Relaxed structures from a DFT study of interstitial Zn in GaAl7N8 (Cm)

They can include metastable forms and reference structures, such as a clean host or a free molecule. Learned potentials proposed many of the starting structures, and made any amorphous part.

A periodic cell (Al28Ga4N32Zn, charge +1, atomic moments summing to 0.7 μB), relaxed in r2SCAN:
65
Lattice="-5.0094 -6.2314 -5.3961 5.0094 -6.2314 5.3961 -5.0098 -6.2314 5.3975" pbc="T T T"
Al -5.059 -7.836 -2.731
Al -2.753 -6.349 -1.901
N -4.596 -6.238 -1.874
N -4.401 -9.336 -1.83
Al -2.51 -9.346 -1.787
Zn -1.22 -4.983 -0.725
N -6.914 -12.453 0.011
Ga -0.014 -12.444 0.001
N -6.977 -9.368 0.006
Ga -5.038 -9.354 -0.01
N -1.914 -9.318 0.007
Al -0.009 -9.315 0.003
Al -4.941 -6.233 0.008
N -2.51 -6.207 -0.018
N -1.928 -3.171 0.004
Al -7.526 -10.915 0.9
N -4.389 -10.937 0.875
Al -2.501 -10.892 0.878
N 0.608 -10.849 0.909
Al -2.58 -7.8 0.914
N 0.673 -7.829 0.937
N 0.621 -1.556 0.92
N -4.48 -7.796 0.952
N 0.762 -4.563 1.009
Al -2.743 -4.65 1.059
Al -4.906 -10.904 2.643
N -1.908 -14.079 2.674
N -6.924 -14.028 2.691
Al -5.005 -14.023 2.689
N -6.93 -10.937 2.736
N -1.913 -10.861 2.666
Al -0.042 -10.869 2.659
Al -5.025 -7.781 2.726
N -1.91 -7.767 2.679
Al -0.021 -7.759 2.683
N -1.921 -4.672 2.721
Al -0.003 -4.664 2.709
N -4.236 -12.493 3.437
Al -2.359 -12.468 3.533
N 0.588 -9.333 3.538
N -4.431 -15.561 3.613
Al -2.536 -15.581 3.613
N -4.399 -9.332 3.588
Al -2.504 -9.322 3.57
Al 2.449 -9.294 3.565
N -4.391 -6.224 3.565
Al -2.499 -6.235 3.612
N 0.574 -6.226 3.592
Al 2.471 -6.222 3.612
N -1.926 -12.464 5.397
Ga -4.478 -12.449 5.382
Al -4.9 -9.312 5.419
N -1.972 -9.312 5.369
Ga -0.047 -9.3 5.37
Al -0.003 -6.233 5.386
N 3.047 -6.245 5.405
Al -2.422 -14.046 6.328
Al -2.372 -10.863 6.342
Al -2.5 -7.772 6.288
N 0.605 -7.756 6.301
Al 2.49 -7.799 6.301
N 0.429 -10.874 6.372
N -1.907 -14.003 8.132
N -1.911 -10.906 8.162
Al -0.051 -10.89 8.173

A periodic cell (Al28Ga4N32Zn, charge -1, atomic moments summing to 0.5 μB), relaxed in r2SCAN:
65
Lattice="-5.0094 -6.2314 -5.3961 5.0094 -6.2314 5.3961 -5.0098 -6.2314 5.3975" pbc="T T T"
Al -4.979 -7.76 -2.725
Al -7.474 -9.304 -1.845
N -4.41 -9.342 -1.849
Al -2.541 -9.301 -1.832
N -4.414 -6.231 -1.774
Al -2.515 -6.226 -1.776
Al -2.493 -3.113 -1.791
Zn -1.302 -11.274 -0.708
N -2.813 -12.366 -0.076
N -1.999 -9.351 0.026
N -6.949 -9.322 -0.045
Ga -5.036 -9.279 -0.018
Ga -0.005 -6.254 -0.004
N -1.956 -6.226 0.021
N -1.897 -3.07 0.006
Al -7.328 -10.906 0.935
N 0.616 -7.862 0.87
Al -2.534 -7.773 0.92
N -4.417 -7.731 0.924
Al -2.5 -4.644 0.902
N 0.606 -4.64 0.866
N -4.606 -10.817 1.024
N 0.86 -10.832 1.034
N 0.828 -1.701 1.001
Al -2.768 -10.821 1.056
Al -0.04 -7.873 2.622
Al -0.021 -4.636 2.628
Al -4.976 -14.015 2.726
N -1.861 -13.974 2.65
N -1.897 -10.896 2.705
Al 0.043 -10.915 2.68
N -1.885 -7.858 2.667
Al -4.978 -7.755 2.725
N -1.879 -4.616 2.667
N -6.863 -14.001 2.758
N -6.892 -10.91 2.793
Al -5.047 -10.875 2.804
N 0.387 -6.259 3.421
Al 2.226 -6.331 3.425
N -4.14 -6.286 3.458
N -4.324 -15.528 3.567
Al -2.47 -12.461 3.59
N -4.36 -12.446 3.562
N -4.406 -9.318 3.625
Al -2.508 -9.34 3.61
N 0.631 -9.349 3.568
Al -2.306 -6.24 3.573
Al -4.906 -15.688 5.369
N -1.907 -12.464 5.392
Al -0.002 -12.447 5.415
N -1.919 -9.374 5.381
Ga 0.011 -9.37 5.403
Al -4.989 -9.296 5.412
Ga -4.703 -6.315 5.443
N -1.78 -6.239 5.4
Al 0.2 -6.217 5.383
Al -2.505 -14.036 6.264
Al -2.518 -10.905 6.264
N 0.622 -10.942 6.331
Al -2.333 -7.797 6.319
Al 2.478 -7.727 6.264
N 0.557 -7.822 6.359
N -1.909 -14.029 8.071
N -1.975 -10.936 8.071
Al 0.108 -10.927 8.163

A periodic cell (Al28Ga4N32Zn, charge -1, atomic moments summing to 0.5 μB), relaxed in r2SCAN:
65
Lattice="-5.0094 -6.2314 -5.3961 5.0094 -6.2314 5.3961 -5.0098 -6.2314 5.3975" pbc="T T T"
Al -4.976 -7.795 -2.671
N -4.36 -9.364 -1.835
Al -2.47 -9.348 -1.807
N -4.324 -6.282 -1.829
Al -2.464 -6.274 -1.846
Al -2.306 -3.107 -1.824
N -1.919 -12.436 -0.016
N -6.966 -9.352 0.021
Al -0.002 -9.363 0.018
Ga -5.015 -9.324 -0.003
N -1.906 -9.346 -0.005
N -1.94 -6.256 -0.045
Ga -0.026 -6.3 -0.019
Al -4.906 -6.122 -0.028
N -1.78 -3.107 0.004
Al -7.51 -10.935 0.902
N -4.403 -10.939 0.867
Al -2.518 -10.905 0.867
N 0.623 -10.868 0.934
Al -2.505 -7.774 0.867
N 0.593 -7.848 0.924
N -4.393 -7.717 0.871
Al -2.318 -4.673 0.935
N 0.403 -4.762 1.024
N 0.557 -1.525 0.962
Al -5.03 -10.943 2.628
Al -5.05 -7.706 2.623
N -6.871 -14.067 2.651
Al -4.979 -14.05 2.672
N -6.889 -10.962 2.668
N -1.974 -10.873 2.674
N -1.908 -7.781 2.674
Al 0.031 -7.824 2.724
N -1.853 -14.04 2.757
Al 0.109 -10.883 2.766
N -1.883 -4.668 2.792
Al -0.037 -4.704 2.804
N -4.622 -9.32 3.421
Al -2.784 -9.247 3.425
N -4.41 -12.468 3.548
N 0.869 -9.293 3.457
N -4.414 -15.58 3.622
Al -2.515 -15.584 3.621
Al -2.541 -12.509 3.564
N 0.604 -6.26 3.624
N -4.379 -6.229 3.569
Al -2.494 -6.234 3.606
Al 2.502 -6.239 3.609
Zn -1.302 -10.535 4.689
N -2.814 -9.444 5.321
Ga -4.998 -18.671 5.404
N -2 -12.458 5.423
Al -4.809 -9.362 5.384
Ga 0.306 -9.264 5.442
N -1.897 -6.277 5.403
Al 0.021 -6.282 5.411
Al -2.534 -14.037 6.316
Al -2.531 -7.851 6.265
Al 2.676 -7.782 6.318
N 0.86 -10.978 6.431
N 0.828 -7.646 6.398
Al -2.769 -10.988 6.452
N -1.886 -13.952 8.064
N -1.898 -10.914 8.102
Al 0.042 -10.895 8.077
